Relaxed point defects in Hf11N12 (P-1)

Each is one defect in a periodic cell, named by the atoms that it adds and removes. Nearby atoms may have rearranged, and its site needn't be the most stable one. Unless it was free, the lattice is the bulk crystal's, which may come from another functional.

One interstitial Te atom (Hf44N48Te), relaxed in r2SCAN with the lattice free:
93
Lattice="1.6022 -7.9824 6.8041 -8.0195 -1.59 6.8099 -0.0083 -3.2268 -13.6194" pbc="T T T"
N -0.031 -3.221 -11.319
N -1.597 -4.811 -9.123
Hf -0.03 -6.377 -9.042
Hf 0.019 -3.227 -9.001
N 0.083 -9.581 -6.796
Hf -1.594 -8.23 -6.82
N -2.918 -6.688 -6.822
N -0.108 -6.434 -6.841
Hf -7.965 -4.816 -6.814
Te -4.824 -4.811 -6.816
Hf -1.682 -4.806 -6.818
N -0.066 -3.135 -6.807
N -2.904 -2.914 -6.8
Hf -6.375 -6.326 -4.674
Hf -3.29 -6.333 -4.663
Hf -3.268 -3.269 -4.654
Hf -3.195 -9.648 -4.61
Hf 0.005 -9.638 -4.596
Hf -0.028 -6.35 -4.64
Hf 0.006 -3.22 -4.616
N -4.827 -8.029 -4.521
N -1.609 -8.016 -4.533
N -1.598 -4.796 -4.515
N -1.583 -11.169 -4.447
N -4.814 -4.784 -4.128
N -6.461 -6.435 -2.38
N -0.016 -6.402 -2.391
N -6.436 -9.589 -2.295
N -3.218 -9.575 -2.307
N -0.006 -9.578 -2.298
N -3.222 -6.431 -2.296
N -6.444 -3.186 -2.288
N -3.201 -3.191 -2.28
N -0.018 -3.218 -2.299
Hf -4.754 -11.272 -2.165
Hf -1.67 -11.278 -2.154
Hf -4.85 -7.956 -2.218
Hf -1.597 -7.964 -2.232
Hf -1.639 -4.844 -2.222
Hf -1.625 -1.585 -2.206
Hf -4.868 -4.875 -2.089
N -5.127 -10.916 -0.005
Hf -3.217 -9.785 -0.011
Hf -6.451 -9.374 -0.007
Hf 0.024 -9.352 -0.021
N -4.73 -8.037 -0.011
N -1.705 -8.026 -0.037
Hf -3.22 -6.411 0.02
N -1.745 -4.772 0.003
Hf -0.041 -3.436 0.003
Hf -6.423 -3.314 0.003
Hf -3.215 -3.082 -0.016
N -1.553 -1.67 -0.016
N -4.756 -4.731 0.074
Hf -4.756 -11.263 2.149
Hf -4.77 -1.52 2.076
Hf -4.852 -7.944 2.204
Hf -1.579 -7.948 2.172
Hf -4.832 -4.79 2.231
Hf -1.62 -4.844 2.226
Hf -1.638 -1.578 2.178
N -6.437 -9.569 2.279
N -3.213 -9.564 2.259
N 0.002 -9.57 2.281
N -3.228 -6.397 2.306
N -6.437 -3.204 2.267
N -3.194 -3.209 2.275
N -0.01 -3.21 2.28
N -6.435 -6.379 2.375
N -0.001 -6.385 2.373
N -4.825 -1.611 4.116
N -1.601 -7.998 4.417
N -4.808 -7.981 4.486
N -4.823 -4.814 4.532
N -1.6 -4.809 4.513
Hf -3.204 -9.588 4.56
Hf -6.417 -9.533 4.565
Hf -6.458 -6.429 4.62
Hf -3.184 -6.434 4.588
Hf 0.011 -6.438 4.622
Hf -6.37 -3.126 4.641
Hf -3.28 -3.115 4.642
N -3.28 -9.647 6.717
N -6.291 -9.605 6.789
Hf -4.816 -7.966 6.772
N -6.331 -6.351 6.829
N -3.306 -6.34 6.802
Hf -4.819 -4.593 6.803
N -6.734 -3.481 6.788
Hf -6.397 -9.533 9.014
Hf -6.439 -6.413 9.024
N -4.814 -7.947 9.088
N -6.438 -9.582 11.306
